Relaxed point defects in Ta5Au (Cmmm)

Each is one defect in a periodic cell, named by the atoms that it adds and removes. Nearby atoms may have rearranged, and its site needn't be the most stable one. Unless it was free, the lattice is the bulk crystal's, which may come from another functional.

Cu in place of one Ta atom (Au8CuTa39), relaxed in r2SCAN:
48
Lattice="-5.1613 -6.7222 -4.6106 -5.1613 6.7222 -4.6106 13.7634 0 0" pbc="T T T"
Ta -6.811 0.003 -9.192
Au 1.748 0.003 -7.007
Au 5.106 0.003 -6.997
Ta -3.42 -2.263 -6.88
Ta -6.872 -2.243 -6.912
Ta 0 -2.233 -6.935
Ta 3.43 -2.219 -6.946
Au -5.087 0.003 -6.862
Au -1.749 0.003 -6.89
Ta -6.873 2.248 -6.912
Ta -0.001 2.239 -6.935
Ta 3.43 2.225 -6.946
Ta -3.42 2.269 -6.881
Ta 6.828 0.003 -4.691
Cu -5.155 -6.72 -4.609
Ta 1.726 -6.719 -4.609
Ta -3.424 -4.496 -4.598
Ta 0.022 -4.48 -4.601
Ta 3.429 -4.48 -4.617
Ta 6.876 -4.497 -4.62
Ta -5.156 -2.233 -4.609
Ta -1.682 -2.218 -4.582
Ta 1.726 -2.243 -4.609
Ta 5.133 -2.218 -4.635
Ta 0.052 0.003 -4.634
Ta 3.398 0.003 -4.584
Ta -5.156 2.239 -4.609
Ta -1.682 2.224 -4.582
Ta 1.726 2.249 -4.609
Ta 5.133 2.224 -4.635
Ta -3.424 4.502 -4.598
Ta 0.022 4.486 -4.601
Ta 3.429 4.486 -4.617
Ta 6.876 4.503 -4.62
Ta -3.376 0.003 -4.527
Au 8.539 0.003 -2.356
Ta 6.87 -2.263 -2.337
Ta 0.021 -2.218 -2.271
Ta 3.452 -2.235 -2.283
Ta 10.324 -2.242 -2.305
Au 5.198 0.003 -2.327
Ta 0.021 2.223 -2.271
Ta 3.452 2.24 -2.283
Ta 10.324 2.248 -2.305
Ta 6.87 2.268 -2.337
Au -1.655 0.003 -2.219
Au 1.705 0.003 -2.21
Ta 10.261 0.003 -0.025

Cu in place of one Au atom (Au7CuTa40), relaxed in r2SCAN:
48
Lattice="-5.1613 -6.7222 -4.6106 -5.1613 6.7222 -4.6106 13.7634 0 0" pbc="T T T"
Ta -10.218 0 -9.207
Ta -6.963 0 -9.162
Ta -3.47 0 -9.21
Ta -6.941 -2.236 -6.911
Ta -3.466 -2.208 -6.915
Ta 0.025 -2.208 -6.917
Ta 3.501 -2.236 -6.921
Au -5.267 0 -6.896
Au -1.72 0 -6.916
Au 1.826 0 -6.936
Cu 5.161 0 -6.916
Ta -6.941 2.236 -6.911
Ta -3.466 2.208 -6.915
Ta 0.025 2.208 -6.917
Ta 3.501 2.236 -6.921
Ta 3.522 0 -4.67
Ta -3.436 -4.454 -4.616
Ta -0.018 -4.483 -4.603
Ta 3.428 -4.513 -4.61
Ta 6.907 -4.508 -4.616
Ta 5.156 -2.269 -4.605
Ta -1.708 -2.209 -4.612
Ta 1.738 -2.239 -4.618
Ta 8.577 -2.215 -4.605
Ta -3.445 0 -4.603
Ta 0.029 0 -4.622
Ta 6.778 0 -4.625
Ta -1.708 2.209 -4.612
Ta 1.738 2.239 -4.618
Ta 8.577 2.215 -4.605
Ta 5.156 2.269 -4.605
Ta -3.436 4.454 -4.616
Ta -0.018 4.483 -4.603
Ta 3.428 4.513 -4.61
Ta 6.907 4.508 -4.616
Ta 3.441 -2.289 -2.305
Ta 0.023 -2.247 -2.31
Ta 6.859 -2.247 -2.301
Ta 10.323 -2.204 -2.305
Au -1.661 0 -2.294
Au 1.814 0 -2.344
Au 5.068 0 -2.267
Au 8.543 0 -2.316
Ta 0.023 2.247 -2.31
Ta 6.859 2.247 -2.301
Ta 10.323 2.204 -2.305
Ta 3.441 2.289 -2.305
Ta 10.326 0 -0.007

Pd in place of one Ta atom (Au8PdTa39), relaxed in r2SCAN:
48
Lattice="-5.1613 -6.7222 -4.6106 -5.1613 6.7222 -4.6106 13.7634 0 0" pbc="T T T"
Ta -6.804 0 -9.204
Au 1.691 0 -6.957
Au 5.171 0 -6.966
Ta -6.859 -2.258 -6.911
Ta -3.431 -2.287 -6.885
Ta -0.024 -2.234 -6.934
Ta 3.43 -2.192 -6.943
Au -5.069 0 -6.871
Au -1.795 0 -6.893
Ta -0.024 2.234 -6.934
Ta 3.43 2.192 -6.943
Ta -6.859 2.258 -6.911
Ta -3.431 2.287 -6.885
Ta 6.845 0 -4.689
Ta -3.411 -4.507 -4.6
Ta 0.022 -4.471 -4.603
Ta 3.419 -4.471 -4.618
Ta 6.852 -4.507 -4.621
Ta -5.161 -2.255 -4.611
Ta -1.699 -2.219 -4.584
Ta 1.72 -2.229 -4.611
Ta 5.139 -2.219 -4.637
Ta 0.022 0 -4.628
Ta 3.419 0 -4.593
Ta -1.699 2.219 -4.584
Ta 1.72 2.229 -4.611
Ta 5.139 2.219 -4.637
Ta -5.161 2.255 -4.611
Ta -3.411 4.507 -4.6
Ta 0.022 4.471 -4.603
Ta 3.419 4.471 -4.618
Ta 6.852 4.507 -4.621
Ta -3.404 0 -4.532
Au 8.51 0 -2.35
Ta 6.872 -2.287 -2.336
Ta 10.3 -2.258 -2.31
Ta 0.011 -2.192 -2.278
Ta 3.465 -2.234 -2.288
Au -1.73 0 -2.256
Au 1.749 0 -2.264
Au 5.236 0 -2.329
Ta 0.011 2.192 -2.278
Ta 3.465 2.234 -2.288
Ta 6.872 2.287 -2.336
Ta 10.3 2.258 -2.31
Pd 0 0 0
Ta 6.882 0 0
Ta 10.245 0 -0.018

Pd in place of one Au atom (Au7PdTa40), relaxed in r2SCAN:
48
Lattice="-5.1613 -6.7222 -4.6106 -5.1613 6.7222 -4.6106 13.7634 0 0" pbc="T T T"
Ta -10.25 0.003 -9.207
Ta -3.469 0.003 -9.196
Ta -6.907 -2.283 -6.911
Ta -3.47 -2.212 -6.914
Ta 0.012 -2.212 -6.914
Ta 3.504 -2.213 -6.917
Au -5.292 0.003 -6.901
Au -1.727 0.003 -6.913
Au 1.769 0.003 -6.928
Pd 5.312 0.003 -6.913
Ta -3.47 2.218 -6.914
Ta 0.012 2.217 -6.914
Ta 3.503 2.219 -6.916
Ta -6.907 2.289 -6.911
Ta 3.502 0.003 -4.655
Ta -1.755 -6.72 -4.61
Ta -3.421 -4.461 -4.62
Ta -0.014 -4.474 -4.607
Ta 3.431 -4.501 -4.604
Ta 6.903 -4.513 -4.608
Ta 5.175 -2.261 -4.6
Ta -1.715 -2.206 -4.611
Ta 1.741 -2.224 -4.619
Ta 8.583 -2.227 -4.602
Ta -3.454 0.003 -4.606
Ta 0.015 0.003 -4.613
Ta 6.834 0.003 -4.588
Ta -1.715 2.211 -4.611
Ta 1.741 2.229 -4.619
Ta 8.583 2.233 -4.602
Ta 5.175 2.267 -4.6
Ta -3.421 4.467 -4.62
Ta -0.014 4.48 -4.607
Ta 3.431 4.507 -4.603
Ta 6.904 4.518 -4.608
Ta 3.451 -2.271 -2.31
Ta 6.876 -2.266 -2.294
Ta 0.025 -2.226 -2.306
Ta 10.312 -2.2 -2.303
Au -1.687 0.002 -2.292
Au 1.795 0.003 -2.342
Au 5.134 0.003 -2.283
Au 8.534 0.003 -2.299
Ta 0.025 2.232 -2.306
Ta 10.313 2.206 -2.303
Ta 3.45 2.277 -2.31
Ta 6.876 2.272 -2.294
Ta 10.318 0.003 -0.007

Ru in place of one Ta atom (Au8RuTa39), relaxed in r2SCAN:
48
Lattice="-5.1613 -6.7222 -4.6106 -5.1613 6.7222 -4.6106 13.7634 0 0" pbc="T T T"
Ta -6.795 0 -9.205
Au 5.21 0 -6.962
Ta -6.847 -2.261 -6.909
Ta -3.44 -2.319 -6.888
Ta -0.042 -2.215 -6.927
Ta 3.446 -2.169 -6.928
Au -5.034 0 -6.87
Au -1.851 0 -6.896
Au 1.679 0 -6.944
Ta -0.042 2.215 -6.927
Ta 3.446 2.169 -6.928
Ta -6.847 2.261 -6.909
Ta -3.44 2.319 -6.888
Ta 6.857 0 -4.694
Ta -3.448 -4.571 -4.606
Ta 6.889 -4.571 -4.615
Ta 0.028 -4.458 -4.605
Ta 3.413 -4.458 -4.616
Ta -5.161 -2.276 -4.611
Ta -1.724 -2.231 -4.589
Ta 1.72 -2.205 -4.611
Ta 5.165 -2.231 -4.632
Ta -0.005 0 -4.619
Ta 3.446 0 -4.603
Ta -1.724 2.231 -4.589
Ta 1.72 2.205 -4.611
Ta 5.165 2.231 -4.632
Ta -5.161 2.276 -4.611
Ta 0.028 4.458 -4.605
Ta 3.413 4.458 -4.616
Ta -3.448 4.571 -4.606
Ta 6.889 4.571 -4.615
Ta -3.416 0 -4.528
Au 8.475 0 -2.351
Ta 6.881 -2.319 -2.333
Ta 10.287 -2.261 -2.312
Ta -0.005 -2.169 -2.293
Ta 3.483 -2.215 -2.294
Au -1.769 0 -2.26
Au 1.761 0 -2.277
Au 5.292 0 -2.325
Ta -0.005 2.169 -2.293
Ta 3.483 2.215 -2.294
Ta 6.881 2.319 -2.333
Ta 10.287 2.261 -2.312
Ru 0 0 0
Ta 6.882 0 0
Ta 10.236 0 -0.016

Ru in place of one Au atom (Au7RuTa40), relaxed in r2SCAN:
48
Lattice="-5.1613 -6.7222 -4.6106 -5.1613 6.7222 -4.6106 13.7634 0 0" pbc="T T T"
Ta -10.185 0 -9.217
Ta -7.006 0 -9.156
Ta -3.474 0 -9.213
Ta -6.966 -2.242 -6.909
Ta -3.478 -2.2 -6.916
Ta 0.038 -2.2 -6.916
Ta 3.525 -2.242 -6.923
Au -5.27 0 -6.896
Au -1.72 0 -6.916
Au 1.829 0 -6.936
Ru 5.161 0 -6.916
Ta -6.966 2.242 -6.909
Ta -3.478 2.2 -6.916
Ta 0.038 2.2 -6.916
Ta 3.525 2.242 -6.923
Ta 3.565 0 -4.676
Ta -0.029 -4.481 -4.6
Ta 3.424 -4.525 -4.605
Ta 6.919 -4.517 -4.614
Ta -3.436 -4.425 -4.634
Ta 5.157 -2.297 -4.588
Ta -1.704 -2.197 -4.616
Ta 1.749 -2.241 -4.621
Ta 8.565 -2.206 -4.607
Ta -3.442 0 -4.606
Ta 0.033 0 -4.619
Ta 6.744 0 -4.615
Ta -1.704 2.197 -4.616
Ta 1.749 2.241 -4.621
Ta 8.565 2.206 -4.607
Ta 5.157 2.297 -4.588
Ta -3.436 4.425 -4.634
Ta -0.029 4.481 -4.6
Ta 3.424 4.525 -4.605
Ta 6.919 4.517 -4.614
Au 1.846 0 -2.379
Ta 3.441 -2.304 -2.305
Ta 0.029 -2.25 -2.316
Ta 6.853 -2.25 -2.294
Ta 10.323 -2.178 -2.305
Au -1.647 0 -2.28
Au 8.529 0 -2.331
Ta 0.029 2.25 -2.316
Ta 6.853 2.25 -2.294
Ta 10.323 2.178 -2.305
Ta 3.441 2.304 -2.305
Au 5.035 0 -2.231
Ta 10.323 0 -0.005

Mo in place of one Ta atom (Au8MoTa39), relaxed in r2SCAN:
48
Lattice="-5.1613 -6.7222 -4.6106 -5.1613 6.7222 -4.6106 13.7634 0 0" pbc="T T T"
Ta -0.008 0 -9.213
Ta -3.464 -2.259 -6.886
Ta -6.839 -2.247 -6.887
Ta -0.008 -2.238 -6.915
Ta 3.449 -2.227 -6.917
Au -5.133 0.016 -6.923
Au -1.749 0 -6.905
Au 1.709 0 -6.915
Au 5.196 -0.003 -6.916
Ta 0.001 2.244 -6.915
Ta 3.449 2.211 -6.904
Ta -6.874 2.251 -6.916
Ta -3.434 2.265 -6.91
Ta -5.159 -6.713 -4.609
Ta -3.453 -4.466 -4.611
Ta 0.008 -4.484 -4.611
Ta 3.446 -4.482 -4.607
Ta 6.903 -4.462 -4.607
Mo -5.156 -2.203 -4.608
Ta -1.718 -2.226 -4.605
Ta 1.725 -2.221 -4.608
Ta 5.168 -2.223 -4.613
Ta -3.475 -0.029 -4.603
Ta -0.004 0.004 -4.608
Ta 3.452 0.005 -4.61
Ta 6.926 -0.028 -4.614
Ta -5.154 2.242 -4.609
Ta -1.724 2.236 -4.605
Ta 1.725 2.232 -4.608
Ta 5.174 2.233 -4.613
Ta -3.427 4.501 -4.608
Ta 0.012 4.49 -4.61
Ta 3.441 4.489 -4.608
Ta 6.876 4.498 -4.61
Ta 1.726 6.717 -4.611
Ta 6.917 -2.253 -2.332
Ta 10.292 -2.255 -2.332
Ta -0.002 -2.228 -2.301
Ta 3.459 -2.234 -2.302
Au -1.753 -0.003 -2.304
Au 1.735 0.001 -2.3
Au 5.199 0.001 -2.314
Au 8.605 0.016 -2.293
Ta -0.002 2.212 -2.314
Ta 3.449 2.24 -2.302
Ta 6.889 2.26 -2.308
Ta 10.329 2.26 -2.301
Ta 3.461 0 -0.001

Mo in place of one Au atom (Au7MoTa40), relaxed in r2SCAN:
48
Lattice="-5.1613 -6.7222 -4.6106 -5.1613 6.7222 -4.6106 13.7634 0 0" pbc="T T T"
Ta -6.999 0.002 -9.173
Ta -3.467 0.003 -9.202
Ta -6.968 -2.258 -6.913
Ta 3.537 -2.259 -6.915
Ta -3.483 -2.179 -6.911
Ta 0.053 -2.181 -6.917
Au -5.322 0.003 -6.898
Au -1.714 0.003 -6.914
Au 1.892 0.003 -6.931
Mo 5.166 0.002 -6.914
Ta -3.484 2.185 -6.91
Ta 0.054 2.187 -6.918
Ta -6.968 2.263 -6.913
Ta 3.538 2.264 -6.915
Ta 3.566 0.003 -4.654
Ta 5.174 -6.719 -4.611
Ta -0.021 -4.471 -4.606
Ta 3.428 -4.533 -4.596
Ta 6.925 -4.515 -4.614
Ta -3.432 -4.405 -4.639
Ta 5.163 -2.312 -4.579
Ta -1.697 -2.182 -4.622
Ta 1.75 -2.246 -4.612
Ta 8.57 -2.2 -4.604
Ta -3.442 0.003 -4.607
Ta 0.037 0.003 -4.627
Ta 6.756 0.003 -4.601
Ta -1.697 2.189 -4.622
Ta 8.57 2.206 -4.604
Ta 1.751 2.253 -4.612
Ta 5.163 2.317 -4.579
Ta -3.433 4.41 -4.639
Ta -0.02 4.476 -4.606
Ta 3.429 4.54 -4.596
Ta 6.924 4.521 -4.613
Au 1.836 0.003 -2.372
Ta 0.03 -2.257 -2.319
Ta 3.446 -2.312 -2.303
Ta 6.863 -2.255 -2.288
Ta 10.329 -2.157 -2.304
Au -1.622 0.003 -2.287
Au 8.517 0.003 -2.32
Ta 10.328 2.163 -2.303
Ta 0.03 2.263 -2.319
Ta 3.446 2.318 -2.304
Ta 6.862 2.26 -2.288
Au 5.054 0.003 -2.235
Ta 0.134 0.003 -0.006

Rh in place of one Ta atom (Au8RhTa39), relaxed in r2SCAN:
48
Lattice="-5.1613 -6.7222 -4.6106 -5.1613 6.7222 -4.6106 13.7634 0 0" pbc="T T T"
Ta -6.781 0.003 -9.202
Au 1.691 0.003 -6.953
Au 5.196 0.003 -6.97
Ta -6.844 -2.256 -6.908
Ta -3.43 -2.31 -6.882
Ta -0.033 -2.216 -6.929
Ta 3.445 -2.171 -6.934
Au -5.027 0.003 -6.863
Au -1.837 0.003 -6.888
Ta -0.033 2.222 -6.929
Ta 3.445 2.177 -6.934
Ta -6.844 2.262 -6.908
Ta -3.431 2.316 -6.881
Ta 6.854 0.003 -4.704
Rh -5.156 -6.721 -4.609
Ta 1.727 -6.719 -4.609
Ta -3.425 -4.547 -4.601
Ta 0.034 -4.457 -4.602
Ta 3.417 -4.457 -4.616
Ta 6.877 -4.548 -4.617
Ta -5.156 -2.27 -4.609
Ta -1.708 -2.223 -4.582
Ta 1.725 -2.21 -4.609
Ta 5.159 -2.222 -4.636
Ta 0.011 0.003 -4.623
Ta 3.439 0.003 -4.594
Ta -1.708 2.229 -4.582
Ta 1.726 2.215 -4.609
Ta 5.159 2.228 -4.636
Ta -5.156 2.276 -4.609
Ta 0.035 4.463 -4.602
Ta 3.417 4.463 -4.616
Ta -3.425 4.553 -4.601
Ta 6.876 4.554 -4.616
Ta -3.403 0.003 -4.514
Au 8.479 0.003 -2.356
Ta 6.882 -2.31 -2.336
Ta 10.295 -2.255 -2.309
Ta 0.006 -2.171 -2.283
Ta 3.485 -2.217 -2.288
Au 1.762 0.003 -2.265
Au 5.288 0.003 -2.329
Ta 0.007 2.177 -2.283
Ta 3.485 2.223 -2.288
Ta 6.882 2.316 -2.336
Ta 10.295 2.261 -2.309
Au -1.746 0.003 -2.247
Ta 10.23 0.003 -0.015

Rh in place of one Au atom (Au7RhTa40), relaxed in r2SCAN:
48
Lattice="-5.1613 -6.7222 -4.6106 -5.1613 6.7222 -4.6106 13.7634 0 0" pbc="T T T"
Ta -6.974 0 -9.169
Ta -3.472 0 -9.216
Ta -6.947 -2.242 -6.908
Ta -3.47 -2.209 -6.917
Ta 0.029 -2.209 -6.915
Ta 3.507 -2.242 -6.924
Au -5.248 0 -6.894
Au -1.72 0 -6.916
Au 1.807 0 -6.938
Rh 5.161 0 -6.916
Ta -6.947 2.242 -6.908
Ta -3.47 2.209 -6.917
Ta 0.029 2.209 -6.915
Ta 3.507 2.242 -6.924
Ta 3.533 0 -4.663
Ta -0.027 -4.485 -4.599
Ta 3.428 -4.517 -4.607
Ta 6.911 -4.512 -4.614
Ta -3.436 -4.445 -4.626
Ta 5.157 -2.278 -4.595
Ta -1.708 -2.205 -4.614
Ta 1.747 -2.237 -4.622
Ta 8.572 -2.211 -4.608
Ta -3.441 0 -4.605
Ta 0.031 0 -4.616
Ta 6.776 0 -4.603
Ta -1.708 2.205 -4.614
Ta 1.747 2.237 -4.622
Ta 8.572 2.211 -4.608
Ta 5.157 2.278 -4.595
Ta -3.436 4.445 -4.626
Ta -0.027 4.485 -4.599
Ta 3.428 4.517 -4.607
Ta 6.911 4.512 -4.614
Au 1.834 0 -2.362
Ta 3.441 -2.296 -2.305
Ta 0.025 -2.245 -2.314
Ta 6.856 -2.245 -2.297
Ta 10.323 -2.192 -2.305
Au -1.665 0 -2.287
Au 8.546 0 -2.324
Ta 0.025 2.245 -2.314
Ta 6.856 2.245 -2.297
Ta 10.323 2.192 -2.305
Ta 3.441 2.296 -2.305
Au 5.047 0 -2.249
Ta 0.105 0 -0.008
Ta 10.323 0 -0.006

Cd in place of one Ta atom (Au8CdTa39), relaxed in r2SCAN:
48
Lattice="-5.1613 -6.7222 -4.6106 -5.1613 6.7222 -4.6106 13.7634 0 0" pbc="T T T"
Ta -6.867 0.003 -9.197
Ta -6.872 -2.251 -6.913
Ta 0.007 -2.256 -6.93
Ta -3.42 -2.233 -6.895
Ta 3.424 -2.239 -6.935
Au -5.142 0.003 -6.893
Au -1.695 0.003 -6.911
Au 1.701 0.003 -6.948
Au 5.157 0.003 -6.928
Ta -3.42 2.239 -6.895
Ta 3.424 2.244 -6.935
Ta -6.872 2.256 -6.913
Ta 0.007 2.262 -6.93
Cd -5.155 -6.72 -4.609
Ta 1.724 -6.719 -4.61
Ta 0.011 -4.49 -4.603
Ta 3.44 -4.49 -4.614
Ta -3.393 -4.423 -4.597
Ta 6.845 -4.424 -4.621
Ta 1.726 -2.254 -4.609
Ta -5.156 -2.208 -4.608
Ta -1.674 -2.203 -4.592
Ta 5.125 -2.204 -4.625
Ta -3.403 0.003 -4.585
Ta 0.046 0.003 -4.623
Ta 3.405 0.003 -4.596
Ta 6.854 0.003 -4.632
Ta -5.156 2.214 -4.609
Ta -1.673 2.209 -4.592
Ta 5.124 2.21 -4.625
Ta 1.726 2.259 -4.609
Ta -3.393 4.429 -4.597
Ta 6.845 4.429 -4.621
Ta 0.011 4.496 -4.603
Ta 3.439 4.496 -4.614
Ta 3.445 -2.258 -2.288
Ta 0.028 -2.237 -2.282
Ta 6.87 -2.233 -2.323
Ta 10.323 -2.249 -2.304
Au -1.706 0.003 -2.289
Au 1.754 0.003 -2.27
Au 5.143 0.003 -2.307
Au 8.593 0.003 -2.324
Ta 0.028 2.243 -2.282
Ta 6.87 2.239 -2.323
Ta 3.445 2.264 -2.288
Ta 10.323 2.255 -2.304
Ta 10.317 0.003 -0.02

Cd in place of one Au atom (Au7CdTa40), relaxed in r2SCAN:
48
Lattice="-5.1613 -6.7222 -4.6106 -5.1613 6.7222 -4.6106 13.7634 0 0" pbc="T T T"
Ta -3.464 0 -9.207
Ta 0.025 0 -9.204
Ta -6.885 -2.289 -6.918
Ta 3.444 -2.289 -6.914
Ta -3.462 -2.211 -6.916
Ta 0.021 -2.211 -6.916
Au -5.272 0 -6.916
Au -1.72 0 -6.916
Au 1.831 0 -6.916
Cd 5.161 0 -6.916
Ta -3.462 2.211 -6.916
Ta 0.021 2.211 -6.916
Ta -6.885 2.289 -6.918
Ta 3.444 2.289 -6.914
Ta -3.437 -4.48 -4.609
Ta -0.009 -4.478 -4.613
Ta 3.438 -4.512 -4.605
Ta 6.89 -4.491 -4.619
Ta -1.718 -2.211 -4.616
Ta 1.729 -2.244 -4.608
Ta 5.157 -2.242 -4.612
Ta 8.593 -2.231 -4.603
Ta -3.466 0 -4.628
Ta 0.024 0 -4.625
Ta 3.437 0 -4.597
Ta 6.883 0 -4.584
Ta -1.718 2.211 -4.616
Ta 1.729 2.244 -4.608
Ta 5.157 2.242 -4.612
Ta 8.593 2.231 -4.603
Ta -3.437 4.48 -4.609
Ta -0.009 4.478 -4.613
Ta 3.438 4.512 -4.605
Ta 6.89 4.491 -4.619
Ta 3.441 -2.292 -2.305
Ta 0.026 -2.231 -2.31
Ta 6.855 -2.231 -2.3
Ta 10.323 -2.212 -2.305
Au -1.699 0 -2.329
Au 1.779 0 -2.3
Au 5.103 0 -2.311
Au 8.581 0 -2.281
Ta 0.026 2.231 -2.31
Ta 6.855 2.231 -2.3
Ta 10.323 2.212 -2.305
Ta 3.441 2.292 -2.305
Ta -0.002 0 -0.026
Ta 3.445 0 -0.013

Al in place of one Ta atom (AlAu8Ta39), relaxed in r2SCAN:
48
Lattice="-5.1613 -6.7222 -4.6106 -5.1613 6.7222 -4.6106 13.7634 0 0" pbc="T T T"
Ta -6.863 0 -9.191
Au 1.769 0 -7.02
Au 5.063 0 -6.991
Ta 3.42 -2.264 -6.938
Ta -6.895 -2.233 -6.917
Ta -3.42 -2.233 -6.889
Ta 0.011 -2.248 -6.936
Au -5.132 0 -6.878
Au -1.704 0 -6.905
Ta -6.895 2.233 -6.917
Ta -3.42 2.233 -6.889
Ta 0.011 2.248 -6.936
Ta 3.42 2.264 -6.938
Ta 6.821 0 -4.667
Ta -3.435 -4.455 -4.599
Ta 0.007 -4.498 -4.604
Ta 3.434 -4.498 -4.617
Ta 6.876 -4.455 -4.622
Ta 1.72 -2.265 -4.611
Ta -5.161 -2.202 -4.611
Ta -1.676 -2.214 -4.592
Ta 5.117 -2.214 -4.629
Ta -3.38 0 -4.555
Ta 0.066 0 -4.641
Ta 3.375 0 -4.58
Ta -5.161 2.202 -4.611
Ta -1.676 2.214 -4.592
Ta 5.117 2.214 -4.629
Ta 1.72 2.265 -4.611
Ta -3.435 4.455 -4.599
Ta 0.007 4.498 -4.604
Ta 3.434 4.498 -4.617
Ta 6.876 4.455 -4.622
Ta 0.021 -2.264 -2.283
Ta 3.43 -2.248 -2.286
Ta 6.861 -2.233 -2.332
Ta 10.336 -2.233 -2.304
Au 5.144 0 -2.316
Au 8.573 0 -2.343
Ta 3.43 2.248 -2.286
Ta 6.861 2.233 -2.332
Ta 10.336 2.233 -2.304
Ta 0.021 2.264 -2.283
Au -1.622 0 -2.23
Au 1.671 0 -2.201
Al 0 0 0
Ta 6.882 0 0
Ta 10.304 0 -0.03

Al in place of one Au atom (AlAu7Ta40), relaxed in r2SCAN:
48
Lattice="-5.1613 -6.7222 -4.6106 -5.1613 6.7222 -4.6106 13.7634 0 0" pbc="T T T"
Ta -6.87 0 -9.201
Ta 3.436 0 -9.186
Ta -3.432 -2.253 -6.907
Ta -0.009 -2.253 -6.924
Ta -6.878 -2.216 -6.915
Ta 3.437 -2.216 -6.917
Au -5.129 0 -6.924
Au -1.72 0 -6.916
Au 1.688 0 -6.908
Al 5.161 0 -6.916
Ta -6.878 2.216 -6.915
Ta 3.437 2.216 -6.917
Ta -3.432 2.253 -6.907
Ta -0.009 2.253 -6.924
Ta -3.44 -4.529 -4.582
Ta 0.015 -4.485 -4.618
Ta 3.438 -4.484 -4.615
Ta 6.872 -4.483 -4.617
Ta -5.152 -2.239 -4.604
Ta -1.717 -2.238 -4.606
Ta 1.706 -2.237 -4.604
Ta 5.161 -2.194 -4.639
Ta -3.438 0 -4.609
Ta -0.004 0 -4.595
Ta 3.429 0 -4.631
Ta 6.886 0 -4.646
Ta -5.152 2.239 -4.604
Ta -1.717 2.238 -4.606
Ta 1.706 2.237 -4.604
Ta 5.161 2.194 -4.639
Ta -3.44 4.529 -4.582
Ta 0.015 4.485 -4.618
Ta 3.438 4.484 -4.615
Ta 6.872 4.483 -4.617
Ta 10.323 -2.261 -2.305
Ta 0.004 -2.244 -2.296
Ta 3.441 -2.24 -2.305
Ta 6.877 -2.244 -2.315
Au -1.732 0 -2.298
Au 1.717 0 -2.287
Au 5.165 0 -2.323
Au 8.614 0 -2.312
Ta 0.004 2.244 -2.296
Ta 3.441 2.24 -2.305
Ta 6.877 2.244 -2.315
Ta 10.323 2.261 -2.305
Ta 6.885 0 -0.016
Ta 10.32 0 -0.001

Fe in place of one Ta atom (Au8FeTa39, net moment 2.2 μB), relaxed in r2SCAN:
48
Lattice="-5.1613 -6.7222 -4.6106 -5.1613 6.7222 -4.6106 13.7634 0 0" pbc="T T T"
Fe -10.318 0.002 -9.218
Ta -6.857 0.003 -9.196
Au 1.772 0.003 -6.975
Au 5.082 0.004 -6.969
Ta -6.888 -2.231 -6.911
Ta -3.423 -2.247 -6.891
Ta 0.012 -2.237 -6.93
Ta 3.436 -2.241 -6.926
Au -5.12 0.003 -6.878
Au -1.722 0.003 -6.911
Ta -6.887 2.238 -6.911
Ta 0.011 2.243 -6.93
Ta 3.435 2.247 -6.926
Ta -3.423 2.252 -6.892
Ta 6.833 0.002 -4.66
Ta 1.728 -6.72 -4.611
Ta -3.454 -4.51 -4.601
Ta 0.01 -4.491 -4.603
Ta 3.441 -4.49 -4.615
Ta 6.904 -4.509 -4.616
Ta -5.155 -2.229 -4.608
Ta -1.689 -2.229 -4.597
Ta 1.725 -2.245 -4.609
Ta 5.14 -2.227 -4.621
Ta -3.378 0.003 -4.558
Ta 0.039 0.003 -4.639
Ta 3.411 0.003 -4.578
Ta -5.156 2.234 -4.609
Ta -1.689 2.234 -4.597
Ta 5.14 2.232 -4.621
Ta 1.725 2.252 -4.608
Ta -3.454 4.515 -4.601
Ta 0.01 4.497 -4.603
Ta 3.442 4.496 -4.615
Ta 6.905 4.516 -4.616
Ta 0.014 -2.242 -2.291
Ta 3.438 -2.235 -2.287
Ta 6.875 -2.244 -2.326
Ta 10.34 -2.234 -2.305
Au 5.17 0.003 -2.307
Au 8.576 0.003 -2.342
Ta 0.014 2.248 -2.291
Ta 3.438 2.241 -2.287
Ta 10.34 2.239 -2.305
Ta 6.875 2.25 -2.327
Au -1.631 0.003 -2.249
Au 1.676 0.003 -2.242
Ta 10.308 0.003 -0.021

Fe in place of one Au atom (Au7FeTa40, net moment 1.3 μB), relaxed in r2SCAN:
48
Lattice="-5.1613 -6.7222 -4.6106 -5.1613 6.7222 -4.6106 13.7634 0 0" pbc="T T T"
Ta -10.175 0.003 -9.198
Ta -3.465 0.003 -9.207
Ta -6.999 0.003 -9.147
Ta -6.964 -2.229 -6.909
Ta -3.47 -2.194 -6.912
Ta 0.039 -2.195 -6.916
Ta 3.533 -2.228 -6.919
Au -5.283 0.003 -6.891
Au -1.716 0.003 -6.914
Au 1.851 0.003 -6.936
Fe 5.166 0.003 -6.914
Ta -6.964 2.235 -6.909
Ta -3.47 2.2 -6.912
Ta 0.039 2.2 -6.916
Ta 3.534 2.234 -6.919
Ta 3.569 0.003 -4.681
Ta -0.017 -4.477 -4.601
Ta 3.429 -4.518 -4.604
Ta 6.92 -4.512 -4.613
Ta -3.431 -4.426 -4.625
Ta 5.162 -2.29 -4.593
Ta -1.698 -2.199 -4.613
Ta 1.748 -2.239 -4.616
Ta 8.574 -2.204 -4.605
Ta -3.431 0.003 -4.595
Ta 0.034 0.003 -4.62
Ta 6.745 0.003 -4.63
Ta -1.698 2.204 -4.613
Ta 1.748 2.245 -4.616
Ta 8.574 2.21 -4.605
Ta 5.163 2.296 -4.592
Ta -3.432 4.432 -4.625
Ta -0.017 4.483 -4.601
Ta 3.429 4.524 -4.604
Ta 6.92 4.518 -4.613
Au 1.827 0.003 -2.367
Ta 0.027 -2.255 -2.311
Ta 3.446 -2.294 -2.304
Ta 6.865 -2.256 -2.296
Ta 10.328 -2.181 -2.303
Au -1.632 0.003 -2.277
Au 8.524 0.003 -2.33
Ta 10.327 2.187 -2.303
Ta 0.027 2.261 -2.311
Ta 3.446 2.3 -2.304
Ta 6.865 2.261 -2.296
Au 5.066 0.003 -2.241
Ta 10.324 0.003 -0.012
